Relaxed structures: amorphous Al61Mg17Ge14Si8 oxide

A learned potential made each cell by melting and quenching, and DFT then relaxed it at 0 K.

A cell of the glass, with its volume free (Al24Ge6Mg7O61Si3), relaxed in r2SCAN+rVV10:
101
Lattice="10.3696 0 0 0 10.3696 0 0 0 10.3696" pbc="T T T"
O 2.747 4.32 0.204
Si 5.058 1.42 0.282
O 9.009 5.506 0.326
O 3.783 0.522 0.658
O 7.691 9.137 0.668
O 1.367 9.334 0.758
Mg 8.806 0.447 1.046
O 1.587 6.488 1.059
Mg 1.983 1.131 1.334
O 8.336 2.671 1.4
O 0.549 3.989 1.384
Si 4.555 6.703 1.358
O 6.118 6.989 1.524
O 5.735 1.987 1.585
O 3.794 8.147 1.674
Al 2.295 4.404 1.921
Ge 1.509 8.035 1.943
O 0.126 1.239 2.001
Al 0.016 5.678 1.962
Ge 7.081 8.338 2.142
Al 9.893 3.057 2.446
O 4.048 5.495 2.401
O 2.69 2.745 2.521
Al 6.874 2.713 2.591
O 10.364 7.45 2.653
O 9.123 4.721 2.868
O 6.56 4.358 3.001
O 5.97 9.481 2.972
O 8.399 10.186 2.982
O 7.982 7.279 3.165
Al 4.111 9.306 3.167
O 1.408 5.287 3.27
O 2.269 8.884 3.319
Al 9.898 0.585 3.531
O 3.78 0.641 3.576
Al 5.025 4.871 3.845
Al 7.791 5.543 3.757
Si 3.314 2.151 3.919
O 9.712 2.273 4.046
O 7.112 1.777 4.083
O 4.565 3.182 4.343
Mg 9.339 8.077 4.315
Al 6.969 10.333 4.301
O 6.243 6.047 4.64
O 0.106 9.793 4.633
O 4.472 8.429 4.697
Al 0.816 5.799 4.793
Al 1.584 8.971 4.93
O 2.255 2.187 5.128
O 9.331 5.932 5.065
O 7.872 9.044 5.319
O 3.96 5.644 5.411
Mg 6.011 2.523 5.534
Al 8.788 2.497 5.507
Al 5.101 7.009 5.496
O 1.021 7.415 5.464
O 7.66 3.879 5.705
O 5.776 0.289 5.795
O 1.613 4.781 5.984
O 2.662 9.675 6.052
Al 4.46 9.454 6.236
O 8.543 1.086 6.436
Al 1.397 2.988 6.43
O 10.014 3.413 6.435
Al 8.968 4.848 6.435
Ge 8.519 9.766 6.795
Ge 3.133 5.202 6.95
O 5.038 7.819 7.044
O 5.957 2.486 7.445
Mg 0.613 7.33 7.434
Al 2.374 0.184 7.538
O 1.118 1.45 7.451
O 9.899 9.001 7.485
O 4.156 0.243 7.736
O 2.728 3.561 7.733
Al 5.877 0.762 7.762
O 9.289 5.908 7.784
O 4.875 5.237 7.944
O 2.339 6.438 7.941
O 7.167 9.806 7.953
Al 5.63 3.733 8.604
Al 5.241 7.01 8.7
O 1.916 9.309 8.685
Al 0.202 1.713 8.996
O 7.126 7.285 9.066
O 9.511 3.07 9.178
Ge 8.731 6.615 9.296
Al 2.841 3.059 9.456
O 5.066 8.615 9.499
Al 0.356 9.249 9.502
O 6.957 4.213 9.601
O 10.15 7.594 9.588
Al 6.69 9.185 9.559
O 9.745 0.317 9.681
O 6.145 0.67 9.68
O 4.565 2.674 9.654
Mg 2.408 5.99 9.788
O 1.712 1.838 9.89
Mg 3.364 9.246 10.12
O 4.284 6.373 10.168
Ge 8.47 3.805 10.317

A cell of the glass, with its volume free (Al24Ge5Mg7O59Si3), relaxed in r2SCAN+rVV10:
98
Lattice="10.4173 0 0 0 10.4173 0 0 0 10.4173" pbc="T T T"
O 0.694 7.856 0.041
O 6.295 3.295 0.203
Al 4.765 2.513 0.281
O 8.474 1.237 0.415
O 3.703 3.985 0.421
Al 7.935 2.888 0.539
O 6.309 9.791 0.534
Si 0.645 6.325 0.587
O 0.612 2.844 0.703
O 2.08 0.4 0.944
Al 8.345 7.255 0.988
Mg 2.068 8.781 1.222
O 5.067 7.409 1.289
O 8.686 8.991 1.279
O 9.67 6.161 1.418
Al 0.983 1.555 1.726
O 1.82 6.088 1.709
O 4.582 1.551 1.766
Mg 3.683 5.322 1.907
O 8.304 3.348 2.195
O 7.37 6.648 2.327
Al 3.292 0.466 2.466
O 9.993 0.868 2.587
Si 5.916 7.283 2.712
Al 9.65 9.518 2.694
O 0.714 8.663 2.796
O 3.134 9.2 2.864
Mg 8.635 5.201 2.98
O 2.15 1.705 3.112
Al 8.654 1.904 3.117
O 7.161 0.896 3.186
Al 5.598 1.671 3.177
O 5.06 5.974 3.259
Al 1.46 5.556 3.401
O 2.767 4.353 3.492
O 6.089 8.547 3.669
O 10.397 4.752 3.803
O 4.592 0.588 4.144
O 5.712 3.114 4.076
Al 1.92 8.716 4.16
O 8.754 9.387 4.192
O 2.328 6.845 4.282
Al 7.064 9.863 4.329
Al 2.458 2.882 4.372
Al 5.562 4.798 4.443
O 8.854 2.533 4.741
O 7.262 4.966 4.842
O 9.032 6.933 4.972
Al 10.052 3.703 5.176
O 2.449 10.24 5.358
Mg 7.083 2.407 5.545
Si 3.827 0.655 5.617
O 1.148 2.96 5.555
O 0.782 8.597 5.555
O 3.509 2.298 5.72
Al 9.436 8.528 5.661
O 7.105 0.438 5.812
O 4.392 5.004 5.776
Ge 3.029 6.336 5.869
Ge 8.209 5.882 6.038
O 9.466 4.701 6.504
O 3.749 7.712 6.502
O 1.763 5.495 6.684
Al 1.167 10.013 6.735
O 7.847 8.474 6.787
O 9.769 10.166 6.753
O 4.566 0.184 6.95
O 5.955 2.66 7.12
Al 4.671 3.831 7.121
Al 1.759 2.72 7.239
Al 8.065 10.196 7.179
O 7.263 5.99 7.477
O 1.773 1.059 7.682
Al 0.331 5.385 7.711
O 9.987 6.969 7.877
Al 5.574 1.145 8.022
O 3.133 3.611 8.016
O 0.499 3.547 8.124
O 1.554 9.064 8.247
Al 7.366 7.589 8.299
Mg 3.372 8.025 8.343
O 5.187 4.843 8.529
O 7.133 0.45 8.55
O 5.674 8.127 8.736
Al 0.067 8.321 8.84
O 8.835 9.115 9.105
Mg 7.046 4.912 9.239
Mg 2.687 0.349 9.331
Ge 3.597 4.858 9.287
O 4.443 1.451 9.357
O 3.05 6.444 9.482
O 8.676 3.887 9.742
O 0.64 5.325 9.734
Al 10.397 3.66 9.78
O 7.616 6.797 9.911
O 3.554 9.074 10.104
Ge 7.907 10.146 10.259
Ge 5.207 8.571 10.358

A cell of the glass, with its volume free (Al24Ge6Mg6O60Si3), relaxed in r2SCAN+rVV10:
99
Lattice="10.4547 0 0 0 10.4547 0 0 0 10.4547" pbc="T T T"
O 3.902 1.199 0.003
O 6.266 7.724 0.043
O 1.89 3.337 0.079
Al 0.427 4.374 0.05
O 6.583 3.944 0.457
O 8.492 9.091 0.472
Si 9.256 0.052 0.76
O 2.606 7.348 0.751
Al 3.677 6.014 1.044
Al 1.237 8.489 1.092
O 4.594 9.561 1.166
O 0.341 10.187 1.167
Al 5.585 8.248 1.587
Mg 8.296 7.404 1.718
O 0.405 4.801 1.753
Al 4.159 0.682 1.854
O 5.867 1.342 1.927
Al 6.446 3.036 1.944
O 10.322 7.567 1.855
O 8.462 0.608 2.121
O 4.94 6.7 2.085
Mg 1.812 3.277 2.23
O 3.002 4.946 2.216
O 2.737 1.545 2.327
O 2.223 9.297 2.411
Al 1.317 0.507 2.565
O 0.324 2.016 2.65
O 7.37 5.825 2.646
O 6.851 8.838 2.634
Al 6.834 0.122 2.828
O 8.026 3.18 2.832
Al 0.291 6.18 2.808
O 5.308 3.886 2.905
Al 9.191 1.892 3.19
Ge 5.667 5.534 3.339
Si 2.824 5.461 3.767
O 1.675 6.586 3.833
Al 8.098 4.664 3.939
O 4.217 10.373 3.851
O 9.531 5.823 4.126
Al 2.722 9.415 4.151
O 2.147 4.055 4.317
O 1.157 10.319 4.288
O 6.556 0.91 4.403
O 4.214 5.909 4.441
O 9.147 0.895 4.696
O 6.633 5.206 4.87
Al 4.907 0.922 5.158
O 9.329 8.449 5.217
O 8.506 3.284 5.261
Al 10.196 10.014 5.257
Al 7.715 1.585 5.578
O 3.761 2.128 5.598
Ge 2.447 3.144 5.782
Ge 9.664 6.692 5.767
O 2.981 8.823 5.815
O 0.875 2.372 6.022
Al 9.86 3.392 6.326
O 10.441 4.993 6.377
Al 6.382 6.102 6.364
O 8.096 6.511 6.53
O 5.812 7.78 6.536
O 6.285 2.177 6.612
Mg 7.759 8.588 6.561
O 5.081 0.019 6.778
O 7.729 0.169 6.794
Al 4.389 8.76 6.877
O 0.352 10.184 6.909
O 0.372 7.231 7.049
O 2.481 4.276 7.136
O 5.443 5.013 7.385
Mg 1.608 8.767 7.431
Al 0.61 1.312 7.505
Al 1.23 5.641 7.488
Si 6.427 0.661 7.665
O 9.59 2.322 7.717
O 2.745 6.534 7.793
Al 6.02 3.364 8.023
Al 3.845 5.069 8.176
O 2.041 1.475 8.42
O 8.467 8.296 8.368
O 7.643 4.074 8.508
O 3.597 8.763 8.511
O 4.285 3.325 8.745
O 6.744 1.81 8.865
O 6.237 9.884 8.865
Al 8.498 2.386 9.129
O 0.594 5.459 9.142
Mg 9.955 7.202 9.103
Al 2.757 7.366 9.408
Ge 2.998 2.366 9.568
O 1.131 8.299 9.551
Ge 7.36 8.697 9.587
O 3.907 5.821 9.795
Mg 4.461 9.957 9.752
O 9.102 0.956 9.936
Ge 7.908 4.762 10.162
O 9.289 3.569 10.304
O 8.593 6.316 10.4

A cell of the glass, with its volume free (Al24Ge5Mg7O61Si4), relaxed in r2SCAN+rVV10:
101
Lattice="10.5116 0 0 0 10.5116 0 0 0 10.5116" pbc="T T T"
O 9.961 5.707 0.134
Al 10.276 9.767 0.177
O 1.426 9.206 0.259
Al 3.181 9.73 0.39
Mg 5.693 3.442 0.815
O 6.171 6.912 0.899
O 9.567 8.346 0.939
O 4.897 10.285 0.913
Al 8.883 1.984 1.003
O 1.643 2.705 0.993
Mg 8.321 4.987 0.955
O 7.112 1.781 1.145
O 9.992 0.595 1.324
O 3.74 8.205 1.309
O 7.111 9.646 1.334
Al 5.537 8.57 1.36
Ge 10.263 6.795 1.478
Si 6.221 0.51 1.626
O 4.532 2.267 1.746
O 9.217 3.446 1.909
O 6.679 4.659 2.118
O 1.329 6.441 2.078
Ge 2.901 2.069 2.156
O 2.259 0.417 2.302
O 8.873 6.33 2.491
Al 2.858 7.227 2.484
Mg 8.227 8.482 2.479
Mg 0.539 3.495 2.616
Al 5.909 6.171 2.657
Al 0.513 0.273 2.842
O 4.102 5.894 2.762
O 6.019 8.016 2.981
O 6.149 0.621 3.234
O 2.486 3.387 3.306
Mg 8.236 4.379 3.517
O 10.222 9.359 3.49
O 0.255 1.743 3.719
O 2.398 8.405 3.676
Al 3.441 4.714 3.897
O 6.386 6.201 4.426
O 10.273 4.222 4.533
O 8.077 8.571 4.517
Si 5.371 0.543 4.628
O 2.241 5.809 4.602
O 4.169 1.601 4.737
Al 6.386 8.009 4.747
O 4.788 9.497 4.737
O 7.156 3.584 4.925
Si 9.695 8.641 4.876
O 10.218 7.124 5.104
Ge 3.06 9.078 5.081
Al 0.106 2.55 5.241
Al 0.564 5.658 5.209
O 4.361 4.789 5.463
Al 6.227 4.889 5.595
O 6.509 0.577 5.792
O 2.298 10.439 5.802
Al 2.939 1.554 6.013
O 1.63 2.767 6.132
Mg 7.64 2.191 6.185
O 10.055 9.504 6.178
Ge 3.097 5.945 6.305
O 3.278 7.771 6.282
O 9.582 2.017 6.522
O 6.152 8.25 6.508
O 1.435 5.336 6.823
O 7.058 5.678 6.909
Al 6.824 10.017 7.241
O 3.813 1.841 7.461
O 7.356 3.346 7.732
Al 1.08 3.638 7.698
Al 7.281 7.277 7.668
O 8.047 8.859 7.823
Al 9.769 9.025 7.813
O 3.912 5.973 7.858
Mg 4.56 8.141 7.9
O 7.781 0.863 7.964
O 10.045 4.498 8.15
Al 8.168 4.832 8.117
O 5.338 10.104 8.24
Al 9.603 1.41 8.281
O 8.712 6.515 8.453
O 0.381 7.848 8.463
O 0.71 2.071 8.616
Ge 4.479 1.017 8.792
O 5.995 7.173 8.928
Al 7.217 2.182 8.983
O 2.424 3.752 8.954
Al 10.406 6.122 8.954
O 9.996 10.296 9.033
Al 3.187 5.271 9.292
O 3.355 8.781 9.274
Al 1.83 8.023 9.449
O 5.59 2.133 9.597
O 1.799 6.279 9.65
Al 1.938 2.282 9.823
O 8.812 2.257 9.777
O 3.079 0.887 9.941
O 7.157 4.888 9.869
Si 5.971 6.025 10.047
O 4.63 5.109 10.303

A cell of the glass, with its volume free (Al24Ge6Mg6O60Si3), relaxed in r2SCAN+rVV10:
99
Lattice="10.3836 0 0 0 10.3836 0 0 0 10.3836" pbc="T T T"
O 4.218 0.58 0.015
O 5.909 3.063 0.063
Al 6.951 4.514 0.085
Mg 10.354 8.036 0.299
O 8.709 4.615 0.506
Al 8.805 0.944 0.569
O 0.797 5.962 0.59
O 4.314 8.104 0.587
Al 6.013 7.554 0.748
Si 2.25 5.26 0.936
O 9.83 9.917 0.943
O 6.208 5.814 1.107
O 1.728 8.635 1.222
Al 9.753 5.597 1.507
Al 3.571 0.864 1.589
O 7.255 0.924 1.611
Al 6.092 2.322 1.642
Al 0.998 2.708 1.583
O 9.736 2.094 1.682
O 9.189 7.205 1.716
O 1.835 1.172 1.801
Si 3.219 8.062 1.817
O 2.396 3.865 1.905
O 2.893 6.386 1.924
Al 0.84 10.071 2
O 6.831 8.384 2.07
O 4.443 2.22 2.348
O 6.976 3.62 2.466
O 3.419 9.713 2.503
O 10.294 4.554 2.812
Al 6.2 5.181 2.775
Al 7.001 9.977 2.762
Mg 8.856 3.131 3.062
Al 8.242 7.625 3.124
O 4.133 7.684 3.295
Al 3.599 3.54 3.354
O 4.632 4.969 3.414
O 5.586 0.069 3.618
O 0.482 9.77 3.706
O 7.082 6.343 3.764
O 8.195 9.295 3.949
Al 3.356 6.186 4.07
Ge 4.348 9.291 4.081
Al 0.6 5.476 4.232
O 1.621 7.009 4.225
O 9.178 1.555 4.313
O 2.341 4.64 4.258
O 9.398 6.584 4.314
Al 1.299 8.634 4.81
O 8.277 4.004 4.876
Al 9.472 10.17 4.914
O 3.737 2.799 5.028
Ge 8.057 5.752 5.242
O 2.834 9.487 5.168
O 6.537 1.852 5.373
Ge 8.209 2.267 5.605
O 0.46 4.348 5.62
O 5.182 8.942 5.61
O 3.881 6.53 5.727
Al 2.166 3.606 5.81
O 10.334 8.813 5.965
Al 4.976 2.177 6.098
Mg 6.613 10.192 6.137
O 6.531 5.675 6.207
O 1.626 2.013 6.401
O 8.535 0.509 6.456
O 9.123 6.057 6.772
Mg 5.576 7.417 6.775
Al 3.742 9.628 6.754
O 4.84 0.667 7.008
Al 9.77 4.396 6.962
O 7.245 8.534 7.088
O 8.8 2.888 7.159
Al 10.237 7.492 7.212
O 2.618 4.589 7.277
Ge 3.149 6.384 7.326
O 5.313 3.198 7.502
O 1.511 7.036 7.453
Ge 5.965 4.803 7.674
Si 1.756 1.286 7.845
O 3.949 8.201 7.815
O 2.529 10.239 7.932
Al 8.989 1.225 8.147
O 4.774 5.978 8.15
O 0.294 1.025 8.433
O 0.181 4.377 8.463
O 2.683 2.345 8.723
Ge 7.909 8.691 8.686
O 7.258 4.857 8.794
O 9.568 7.999 8.789
Al 1.944 3.973 8.897
Mg 4.641 2.084 9.148
O 8.105 10.372 9.183
Mg 3.662 9.309 9.455
O 8.693 2.212 9.659
O 6.781 7.865 9.658
Al 9.702 3.611 9.813
O 2.957 5.011 9.912
O 0.939 3.324 10.378

A cell of the glass, with its volume free (Al24Ge5Mg7O59Si3), relaxed in r2SCAN+rVV10:
98
Lattice="10.3033 0 0 0 10.3033 0 0 0 10.3033" pbc="T T T"
Al 3.207 9.862 0.142
Mg 0.023 3.284 0.527
O 9.58 1.189 0.584
O 3.832 1.255 0.614
O 4.559 8.676 0.606
Ge 3.144 2.948 0.657
O 8.467 4.054 0.909
Al 8.777 5.879 1.011
O 6.946 9.609 1.017
Al 7.771 0.846 1.06
Ge 0.474 10.232 1.222
O 1.697 3.488 1.453
O 7.433 7.016 1.495
O 9.822 8.729 1.544
Al 5.968 6.046 1.629
O 2.092 6.673 1.636
O 2.439 9.245 1.736
O 6.542 2.035 1.799
Al 3.599 7.86 1.97
Al 4.805 1.696 2.119
O 4.174 3.36 2.095
Ge 7.503 3.453 2.216
Al 8.047 8.751 2.159
O 9.881 5.847 2.305
O 4.463 6.34 2.358
O 1.158 0.884 2.484
O 8.408 0.297 2.679
Mg 2.856 4.939 2.706
O 6.605 4.829 2.828
Mg 0.61 7.467 2.784
O 4.306 0.509 3.194
Al 2.483 10.134 3.39
O 8.442 2.967 3.574
O 7.778 8.107 3.781
O 3.842 8.399 3.77
Mg 0.827 2.053 3.978
Al 8.318 1.257 4.14
Mg 9.855 5.111 4.119
O 1.206 8.959 4.094
O 1.02 3.882 4.452
Al 6.609 4.978 4.636
O 2.308 1.061 4.656
O 3.024 5.527 4.698
Mg 5.064 9.968 4.731
O 0.263 6.802 4.775
Al 4.022 6.968 4.773
O 7.028 0.308 4.947
O 9.734 1.374 5.108
O 5.633 6.311 5.097
O 5.831 3.547 5.216
O 8.226 5.341 5.268
Ge 7.674 8.957 5.271
Si 0.513 8.255 5.396
Al 2.165 4.32 5.665
O 9.412 9.209 5.745
Al 2.758 1.136 6.281
O 3.24 2.954 6.311
O 6.366 8.471 6.304
O 4.163 0.102 6.399
O 3.951 7.59 6.507
Al 9.832 0.505 6.616
Ge 4.924 3.501 6.699
Si 8.541 5.739 6.836
O 1.334 8.372 6.786
Al 5.595 6.795 6.864
O 1.281 0.683 7.18
O 9.248 7.129 7.18
O 1.519 4.84 7.255
O 8.371 1.208 7.409
O 4.643 5.128 7.423
O 9.297 4.47 7.469
O 7.051 5.869 7.511
Mg 2.353 6.878 7.56
Al 4.525 9.13 7.597
O 5.697 2.517 7.83
Al 6.727 1.207 8.19
Si 0.366 4.243 8.298
Al 1.327 9.501 8.387
O 9.802 9.809 8.451
O 5.42 7.526 8.567
O 5.686 10.135 8.609
O 3.112 9.3 8.693
Al 9.326 7.929 8.805
O 0.106 2.704 8.879
Al 9.251 1.248 9.039
Al 4.362 5.28 9.206
Al 7.014 6.618 9.165
O 7.635 8.325 9.23
O 3.03 6.363 9.321
O 0.775 7.764 9.304
O 3.656 3.715 9.536
O 8.731 6.262 9.635
O 7.57 1.463 9.711
O 0.646 4.977 9.742
Al 6.08 8.956 9.88
O 1.471 0.088 10.059
O 5.864 5.571 10.207
Al 1.567 6.453 10.236
